Relaxed structures from a DFT study of an O vacancy near the interface of Al2O3 on GaN(0001)

They can include metastable forms and reference structures, such as a clean host or a free molecule. Learned potentials proposed many of the starting structures, and made any amorphous part.

A periodic cell (Al104Ga150H8N150O157, charge +1, net moment 1 μB), relaxed in HSE06:
569
Lattice="11.037 11.47 0 -11.92 11.47 0 -0.3313 -0.3754 23.6772" pbc="T T T"
N -4.046 16.972 0.036
N 0.365 21.561 0.033
N 2.539 4.009 0.065
N -0.51 4.774 0.144
N -3.601 5.494 0.058
N -4.511 8.562 0.142
N 6.971 8.559 0.149
N 0.786 10.069 0.052
N -3.17 13.93 0.117
N 8.318 13.925 0.137
N 2.099 15.468 0.059
N -0.954 16.256 0.121
N 0.35 1.688 0.2
N 4.758 6.274 0.176
N -7.565 9.368 0.179
N 3.909 9.375 0.177
N -5.372 11.646 0.233
N 6.108 11.646 0.239
N -0.101 13.155 0.204
N 4.313 17.744 0.162
N 1.252 18.534 0.247
N 1.69 7.061 0.262
N -1.436 7.818 0.316
N -2.32 10.887 0.287
N 9.169 10.891 0.276
N -1.863 19.305 0.28
Ga -8.923 10.633 0.74
Ga 2.544 10.623 0.741
Ga -6.75 12.96 0.673
Ga 4.742 12.958 0.697
Ga -9.747 13.669 0.698
Ga 1.711 13.675 0.715
Ga -4.557 15.214 0.675
Ga 6.934 15.208 0.694
Ga -7.6 15.942 0.749
Ga -0.984 3.001 0.795
Ga 1.242 5.233 0.811
Ga -1.89 5.988 0.828
Ga -4.913 6.756 0.77
Ga 3.489 7.577 0.821
Ga -5.805 9.834 0.827
Ga 5.679 9.829 0.83
Ga -0.518 11.338 0.811
Ga -1.442 14.484 0.778
Ga 3.877 15.951 0.751
Ga 0.793 16.716 0.795
Ga -2.334 17.479 0.799
Ga -5.351 18.224 0.772
Ga 3.046 19.051 0.817
Ga -0.09 19.831 0.829
Ga -0.941 22.808 0.8
Ga 0.337 8.333 0.863
Ga -2.795 9.083 0.894
Ga 8.698 9.085 0.878
Ga -3.616 12.205 0.857
Ga 7.875 12.195 0.861
N 2.119 2.206 2.67
N -0.97 2.972 2.738
N 4.311 4.495 2.711
N 1.235 5.263 2.749
N -4.944 6.79 2.729
N 6.536 6.791 2.729
N -8.932 10.626 2.703
N 2.54 10.626 2.7
N -0.523 11.375 2.745
N -6.73 12.917 2.662
N 4.748 12.916 2.669
N 1.673 13.676 2.674
N -1.415 14.446 2.725
N -4.519 15.204 2.674
N 6.957 15.199 2.682
N 3.869 15.963 2.708
N 0.793 16.734 2.735
N -2.302 17.489 2.747
N -0.96 22.846 2.74
N -1.862 6.011 2.769
N 3.44 7.568 2.753
N 0.355 8.327 2.784
N -2.755 9.092 2.813
N 8.728 9.094 2.8
N -5.827 9.857 2.761
N 5.651 9.858 2.761
N -3.628 12.165 2.78
N 7.852 12.162 2.783
N 3 19.036 2.752
N -0.083 19.803 2.763
Ga -8.482 12.409 3.341
Ga 2.992 12.408 3.344
Ga -6.276 14.69 3.332
Ga 5.201 14.691 3.341
Ga 0.363 1.697 3.364
Ga 2.557 3.976 3.365
Ga -0.529 4.749 3.4
Ga -3.638 5.501 3.37
Ga 4.768 6.276 3.356
Ga 1.68 7.041 3.402
Ga -1.423 7.802 3.403
Ga -4.523 8.57 3.41
Ga 6.963 8.571 3.403
Ga -7.606 9.361 3.372
Ga 3.872 9.36 3.372
Ga 0.797 10.113 3.406
Ga -2.301 10.885 3.405
Ga 9.187 10.883 3.4
Ga -5.41 11.658 3.368
Ga 6.073 11.656 3.373
Ga -0.088 13.171 3.363
Ga -3.193 13.959 3.374
Ga 8.29 13.955 3.379
Ga 2.111 15.451 3.364
Ga -0.974 16.224 3.385
Ga -4.074 16.972 3.36
Ga 4.325 17.748 3.358
Ga 1.236 18.517 3.39
Ga -1.857 19.276 3.387
Ga 0.361 21.584 3.399
N 0.349 1.693 5.319
N 2.542 3.983 5.322
N -0.535 4.749 5.348
N -3.634 5.516 5.319
N 4.76 6.292 5.309
N 1.666 7.041 5.345
N -1.419 7.806 5.347
N 6.967 8.589 5.343
N -7.612 9.355 5.322
N 3.866 9.358 5.319
N 0.783 10.105 5.345
N -2.298 10.88 5.349
N 9.186 10.881 5.344
N -5.404 11.651 5.316
N 6.076 11.654 5.317
N -8.495 12.405 5.301
N 2.982 12.407 5.298
N -0.096 13.163 5.316
N -3.183 13.94 5.329
N 8.297 13.942 5.33
N -6.277 14.696 5.292
N 5.2 14.695 5.295
N 2.098 15.453 5.318
N -0.978 16.22 5.337
N -4.072 16.988 5.311
N 4.317 17.758 5.31
N 1.223 18.512 5.337
N -1.858 19.278 5.336
N 0.344 21.575 5.341
N -4.517 8.586 5.351
Ga 4.317 4.501 5.927
Ga 6.53 6.797 5.949
Ga -6.734 12.919 5.947
Ga 4.744 12.919 5.949
Ga 3.872 15.97 5.929
Ga -0.086 -0.086 5.989
Ga 2.106 2.2 5.974
Ga -0.97 2.962 5.98
Ga 1.226 5.259 5.992
Ga -1.871 6.021 5.971
Ga -4.952 6.794 5.958
Ga 3.433 7.568 5.952
Ga 0.344 8.318 5.988
Ga -2.738 9.09 5.978
Ga 8.745 9.092 5.973
Ga -5.847 9.871 5.963
Ga 5.635 9.87 5.956
Ga -8.934 10.628 5.972
Ga 2.544 10.629 5.971
Ga -0.532 11.385 5.991
Ga -3.637 12.151 5.965
Ga 7.849 12.152 5.962
Ga 1.66 13.671 5.972
Ga -1.414 14.434 5.977
Ga -4.517 15.21 5.953
Ga 6.962 15.207 5.96
Ga 0.781 16.731 5.985
Ga -2.311 17.495 5.963
Ga 2.99 19.036 5.952
Ga -0.098 19.791 5.983
N 2.093 2.2 7.935
N -0.968 2.954 7.938
N -4.075 3.739 7.909
N 4.311 4.515 7.871
N -1.88 6.018 7.919
N -4.948 6.812 7.903
N 6.536 6.819 7.892
N -8.056 7.57 7.901
N 3.422 7.576 7.9
N 0.342 8.308 7.938
N -2.725 9.087 7.924
N 8.76 9.093 7.922
N -5.854 9.884 7.91
N 5.629 9.883 7.899
N -8.95 10.625 7.92
N 2.529 10.63 7.914
N -11.998 11.374 7.942
N -0.524 11.372 7.943
N -3.64 12.138 7.918
N 7.851 12.143 7.911
N -6.75 12.923 7.893
N 4.729 12.923 7.893
N 1.648 13.669 7.931
N -1.409 14.421 7.937
N -4.516 15.213 7.904
N 3.866 15.979 7.872
N -2.32 17.493 7.913
N -0.1 19.784 7.935
N 1.212 5.26 7.96
N 0.768 16.731 7.953
Ga -2.747 2.455 8.542
Ga 2.568 3.981 8.535
Ga -6.719 6.294 8.497
Ga 4.765 6.305 8.488
Ga -4.512 8.617 8.519
Ga 6.973 8.621 8.514
Ga -7.621 9.36 8.54
Ga 3.861 9.368 8.532
Ga 6.07 11.674 8.544
Ga -3.192 13.923 8.533
Ga -6.295 14.704 8.507
Ga 5.184 14.703 8.513
Ga 2.122 15.449 8.535
Ga 0.338 1.67 8.616
Ga -0.58 4.748 8.579
Ga -3.643 5.526 8.563
Ga 1.674 7.055 8.575
Ga -1.42 7.786 8.58
Ga -10.695 10.084 8.608
Ga 0.787 10.08 8.6
Ga -2.294 10.876 8.569
Ga 9.19 10.882 8.573
Ga -5.423 11.674 8.566
Ga -8.499 12.397 8.574
Ga 2.976 12.4 8.575
Ga -0.101 13.135 8.62
Ga -1.024 16.219 8.57
Ga -4.085 17.004 8.555
Ga 1.228 18.528 8.567
Ga -1.86 19.261 8.581
N -6.711 6.306 10.425
N 4.776 6.331 10.412
N 6.982 8.679 10.446
N -6.306 14.724 10.438
N 5.174 14.722 10.446
N -2.746 2.463 10.479
N 2.597 3.979 10.495
N -3.675 5.532 10.527
N -1.419 7.752 10.531
N -4.509 8.668 10.452
N -7.636 9.367 10.479
N 3.849 9.388 10.469
N -2.276 10.878 10.512
N 9.213 10.894 10.519
N -5.463 11.727 10.521
N 6.05 11.726 10.484
N -8.527 12.389 10.529
N 2.951 12.397 10.53
N -3.196 13.926 10.469
N 2.143 15.448 10.492
N -1.058 16.217 10.544
N -4.121 17.012 10.52
N 1.244 18.504 10.549
N -1.86 19.229 10.536
N 0.327 1.64 10.605
N -0.613 4.747 10.553
N 1.695 7.025 10.561
N -10.687 10.022 10.573
N 0.8 10.012 10.558
N -0.111 13.097 10.619
Ga 1.215 5.211 11
Ga -4.541 15.195 11.035
Ga 0.769 16.693 10.985
Ga -1.013 2.934 11.144
Ga -4.099 3.717 11.062
Ga 4.369 4.569 11.067
Ga -4.98 6.869 11.064
Ga 6.502 6.888 11.078
Ga -8.003 7.581 11.083
Ga 3.486 7.604 11.075
Ga -2.72 9.103 11.083
Ga 8.768 9.121 11.086
Ga -5.867 9.924 11.077
Ga 5.624 9.94 11.057
Ga -1.46 14.399 11.122
Ga 3.914 16.017 11.086
Ga 2.108 2.207 11.151
Ga 0.33 8.233 11.241
Ga -8.949 10.606 11.201
Ga 2.527 10.614 11.2
Ga -3.653 12.138 11.158
Ga 7.836 12.148 11.169
Ga -6.809 13.006 11.189
Ga 4.705 12.976 11.154
Ga 1.668 13.682 11.177
Ga -0.112 19.712 11.246
Ga -1.952 6.025 11.272
Ga -0.522 11.25 11.273
Ga -11.995 11.279 11.289
Ga -2.398 17.499 11.264
H -3.611 12.068 12.691
H 7.879 12.11 12.71
O 1.083 4.977 12.831
O -4.927 7.367 12.836
O 6.568 7.442 12.837
O 0.65 16.532 12.819
O -7.622 7.486 12.889
O 3.894 7.574 12.877
O -2.437 8.929 12.909
O -6.187 9.981 12.892
O 5.313 10.085 12.866
O -4.627 14.848 12.859
O 6.856 14.822 12.884
O -7.131 16.297 12.91
O -2.842 20.465 12.921
O 1.843 2.384 12.987
O -0.265 10.613 13.048
O 4.385 13.294 12.96
O -7.241 13.503 12.973
O 1.406 13.964 13.009
O 4.254 16.175 12.963
O -1.075 2.991 13.092
O -2.458 6.131 13.142
O 0.203 7.8 13.134
O -8.93 10.825 13.081
O 2.52 10.846 13.084
O -1.544 14.505 13.055
O -2.909 17.637 13.126
O -0.693 22.209 13.094
O -0.216 19.346 13.159
Al -3.374 7.656 13.658
Al 0.059 15.081 13.732
Al -3.786 19.182 13.656
Al 0.568 3.502 13.757
Al -6.212 8.369 13.807
Al 5.285 8.484 13.8
Al 5.142 14.71 13.768
Al -6.308 14.83 13.753
Al -2.757 2.915 13.897
Al 4.071 6.135 13.883
Al 0.849 6.345 13.908
Al 4.14 11.034 13.928
Al -3.214 14.401 13.871
Al 3.565 17.529 13.921
Al 0.39 17.869 13.931
Al -0.939 9.149 14.048
Al -7.352 10.871 13.98
Al -1.349 20.705 14.066
Al 1.082 11.049 14.277
Al -10.347 11.156 14.296
Al -8.935 13.827 14.378
Al 2.353 13.838 14.518
O 2.458 6.184 14.7
O -3.295 12.801 14.665
O 8.219 12.82 14.777
O -0.746 16.743 14.812
O 1.971 17.658 14.78
O -0.27 5.294 14.873
Al -2.115 5.755 14.911
O -4.538 8.613 14.852
O 6.975 8.667 14.851
Al -2.594 17.24 14.899
O -7.248 9.398 14.999
O 4.267 9.525 14.959
O -6.364 11.937 14.988
O -0.08 12.248 15.011
O -7.753 15.07 14.994
O -6.405 6.842 15.055
O 5.06 6.93 15.081
O -1.871 7.635 15.114
O 5.091 11.984 15.072
O 3.669 14.936 15.073
O -2.28 19.123 15.102
O 0.453 0.795 15.206
O -2.516 4.056 15.176
O 0.655 9.533 15.215
O -2.066 10.23 15.168
O 9.464 10.295 15.233
O -8.814 12.186 15.174
O 2.613 12.206 15.209
O -5.239 14.46 15.214
O 6.222 14.46 15.238
O -2.945 15.516 15.167
O 0.275 21.114 15.227
O 1.463 3.117 15.279
Al -1.821 11.954 15.26
O 0.865 14.624 15.302
Al 9.737 12.026 15.384
Al -4.885 12.655 15.564
Al 6.591 12.664 15.619
O -3.939 5.972 15.722
O -4.41 17.433 15.654
Al -3.542 9.654 15.911
Al 7.986 9.667 15.94
Al -5.009 7.328 16.126
Al 6.511 7.365 16.115
Al -4.018 4.244 16.288
Al -4.446 15.704 16.291
Al 2.538 6.523 16.426
O -4.191 11.127 16.534
Al -7.39 12.311 16.492
Al 4.04 12.35 16.536
Al 0.097 13.424 16.463
Al 1.956 17.938 16.532
Al 0.7 2.069 16.611
Al 4.11 9.226 16.637
O 7.256 11.104 16.573
Al -0.635 16.509 16.607
Al -0.087 5.224 16.656
Al -7.434 9.144 16.688
O -1.656 12.926 16.713
Al -7.575 15.421 16.717
O -1.108 1.602 16.798
O 0.803 6.752 16.777
O 2.702 8.217 16.78
Al 0.93 8.775 16.804
Al 3.885 15.371 16.788
O -8.927 8.202 16.863
O -2.211 17.299 16.945
Al 0.535 20.613 16.885
O -1.698 5.887 17.013
Al -1.933 7.655 17.025
O 0.3 17.893 16.96
Al -2.297 19.085 17.021
O -3.558 8.329 17.104
O 7.985 8.299 17.078
O -5.742 12.916 17.192
O 5.72 12.936 17.24
O -8.084 13.827 17.287
O 3.209 5.214 17.387
O -6.18 8.029 17.357
O 5.365 8.13 17.356
O -5.997 15.988 17.364
O 5.472 15.968 17.389
O 2.79 16.667 17.44
O -1.14 20.373 17.435
O 0.201 3.71 17.478
O -0.764 8.911 17.465
O -7.482 10.755 17.46
O 3.953 10.792 17.514
O 3.377 13.805 17.469
O -0.485 14.988 17.479
O 0.97 12.65 17.73
O -2.959 3.859 17.77
O -3.394 15.271 17.772
Al -1.971 2.461 18.026
Al -2.299 13.918 17.989
Al 6.697 11.832 18.086
Al -4.718 11.868 18.064
O -10.405 12.921 18.146
O 1.505 9.684 18.385
O -9.917 9.884 18.464
Al -2.397 5.376 18.716
Al -2.852 16.822 18.684
Al 1.104 11.36 18.786
O -3.339 12.634 18.76
O 8.063 12.642 18.75
Al 5.082 7.7 19.05
Al -8.593 13.798 18.979
O -2.215 18.683 18.989
O -1.791 7.239 19.077
Al -6.398 7.684 19.083
Al -1.632 20.796 19.111
Al -1.161 9.26 19.173
O -5.517 10.803 19.225
Al -10.37 11.477 19.202
Al 3.015 13.822 19.213
Al -6.017 16.117 19.186
Al 5.494 16.128 19.199
Al 0.35 3.484 19.341
O 5.896 10.805 19.274
O -1.059 22.517 19.292
O 2.18 3.687 19.395
O -0.758 4.964 19.45
Al 2.947 5.329 19.37
O -6.809 6.006 19.435
O 4.656 6.03 19.385
O 1.659 6.629 19.444
O -7.722 8.829 19.415
O 8.697 10.134 19.375
O -2.695 10.157 19.394
Al 4.076 10.636 19.376
Al -7.347 10.668 19.355
Al -0.116 14.956 19.364
O 1.72 15.095 19.362
O -1.196 16.426 19.424
Al 2.49 16.797 19.365
O -0.914 2.24 19.451
O 3.74 8.817 19.455
O -1.255 13.616 19.454
O 1.251 18.119 19.474
Al 1.939 8.421 19.643
O -0.439 10.982 19.603
O 2.709 11.982 19.636
O -8.503 12.079 19.596
Al 1.508 19.935 19.637
O -3.917 5.206 19.728
Al -1.967 11.965 19.72
Al 9.444 11.996 19.681
O -7.089 14.755 19.674
O -4.375 16.676 19.698
Al -4.302 9.698 19.837
O 4.49 14.737 19.753
Al -0.63 18.14 19.79
Al -0.212 6.639 19.869
O -4.957 8.118 19.925
O 6.493 8.115 19.949
Al 7.124 9.699 19.874
O -0.318 19.979 20.061
O 0.124 8.448 20.153
O -10.326 11.203 21.129
O 0.548 3.622 21.301
O 3.058 5.166 21.303
O -7.478 10.632 21.317
O 3.985 10.666 21.318
O -5.17 13.574 21.348
O 0.101 15.112 21.297
O 2.631 16.589 21.286
O 2.044 8.749 21.449
O -2.563 12.11 21.432
O 8.918 12.114 21.415
O 6.33 13.54 21.391
O 2.984 13.748 21.449
O -9.431 8.669 21.457
O -8.492 13.762 21.548
O -6.106 16.262 21.532
O -1.134 17.788 21.536
O -2.499 3.851 21.603
O -0.703 6.292 21.597
O -4.216 9.768 21.613
O 7.256 9.768 21.641
Al -6.663 14.424 21.559
Al 4.886 14.446 21.629
O -2.942 15.328 21.576
O 5.394 16.262 21.577
Al -4.308 16.605 21.646
Al -3.855 5.13 21.681
O -3.475 6.915 21.739
O -6.642 7.653 21.722
O 4.831 7.657 21.748
Al -8.738 11.934 21.671
Al 2.76 11.946 21.736
O -3.891 18.397 21.721
O -1.873 20.737 21.734
Al 2.253 3.652 21.84
O -1.476 9.213 21.773
Al 0.402 9.454 21.819
Al 0.05 21.076 21.763
Al -0.852 4.49 21.944
Al -4.844 8.087 21.878
Al 6.643 8.075 21.892
Al -3.562 13.61 21.91
Al 7.942 13.601 21.935
Al 1.794 15.121 21.852
Al -1.305 15.998 21.918
Al 4.49 5.907 21.998
Al -7.808 9.017 22.002
Al 3.683 9.027 22.006
Al 4.049 17.377 21.979
Al -2.708 10.48 22.15
Al 8.786 10.482 22.134
Al -2.279 18.999 22.131
Al -1.877 7.485 22.176
H -0.008 1.296 22.858
H 1.347 6.69 22.922
H -5.668 11.242 22.892
H 5.825 11.25 22.899
H -0.465 12.762 22.863
H 0.915 18.19 22.907
N -8.815 11.986 23.647
N 2.658 11.996 23.661
N -6.648 14.343 23.652
N 4.826 14.338 23.655
